Relaxed structures: In0.1875Ga0.8125As/In0.3125Al0.6875P on GaAs(001)

Each layer is strained to the substrate's lattice, and an alloy is one quasirandom cell.

A superlattice of the two layers (Al15As24Ga20In13P24), relaxed in r2SCAN:
96
Lattice="7.9917 0 0 0 7.9917 0 0 0 34.0073" pbc="T T T"
In 0.023 7.97 0.743
Ga 3.97 7.975 0.747
Ga 0.028 4.012 0.784
Ga 3.973 4.009 0.76
As 5.888 0 2.226
As 2.023 4.017 2.22
As 5.974 3.997 2.166
As 2.103 7.977 2.28
Ga 2.052 2.013 3.63
Ga 5.939 2.011 3.608
Ga 5.938 5.981 3.611
Ga 2.051 5.984 3.663
As 7.986 1.998 4.921
As 7.978 5.995 4.933
As 4.001 2.008 5.127
As 4.008 5.985 5.139
Ga 4 0.003 6.565
In 7.986 0.004 6.553
Ga 4 3.994 6.559
In 7.986 3.993 6.554
As 2.088 0 8.081
As 5.902 0.002 8.088
As 2.1 3.996 8.065
As 5.889 3.995 8.072
Ga 2.05 2.008 9.479
Ga 5.941 2.008 9.481
Ga 2.05 5.984 9.481
Ga 5.941 5.984 9.483
As 7.989 2.072 10.81
As 7.99 5.92 10.816
As 3.998 1.992 10.958
As 3.996 6.001 10.964
Ga 7.987 3.992 12.304
Ga 3.998 0.004 12.381
In 7.985 0.004 12.369
Ga 3.999 3.993 12.355
As 1.989 3.988 13.737
As 6 3.993 13.757
As 2.098 0.011 13.875
As 5.889 0.002 13.895
Ga 2.033 2.042 15.228
Ga 5.957 2.039 15.242
Ga 2.031 5.954 15.188
Ga 5.954 5.952 15.232
As 0.019 5.989 16.539
As 0.006 2.004 16.575
As 3.987 2.123 16.701
As 3.967 5.867 16.666
In 0.031 4.013 18.197
Al 3.968 4.013 18.245
In 0.034 7.975 18.186
In 3.965 7.976 18.177
P 5.907 4.092 19.589
P 2.086 3.994 19.708
P 5.994 7.898 19.656
P 2.001 0.004 19.776
In 5.982 2.013 21.037
Al 2.012 5.984 21.046
Al 5.981 5.982 21.003
Al 2.012 2.009 21.06
P 7.971 5.981 22.334
P 4.018 5.993 22.354
P 0.093 2.005 22.457
P 3.903 1.998 22.478
Al 4.002 4.028 23.71
Al 7.986 4.026 23.708
Al 4.001 7.958 23.712
Al 7.987 7.957 23.709
P 5.993 3.995 25.041
P 1.999 4.107 24.972
P 2.007 7.881 24.99
P 5.983 7.991 25.058
In 2.016 2.008 26.386
Al 5.979 2.009 26.391
Al 2.012 5.983 26.382
Al 5.981 5.982 26.379
P 0.009 5.995 27.639
P 3.987 5.907 27.716
P 7.892 1.992 27.759
P 4.099 2.083 27.834
In 0.005 4.033 29.225
Al 4 4.032 29.181
In 0.006 7.95 29.235
In 3.997 7.953 29.231
P 2.123 4 30.648
P 5.876 4.122 30.6
P 5.998 7.876 30.748
P 2.001 0 30.793
Al 2.032 2.041 32.031
In 5.964 2.046 32.042
Al 2.03 5.954 32.034
Al 5.963 5.951 32.076
P 0.012 5.868 33.316
P 0.107 2.119 33.392
P 3.983 5.985 33.414
P 3.893 2.003 33.487
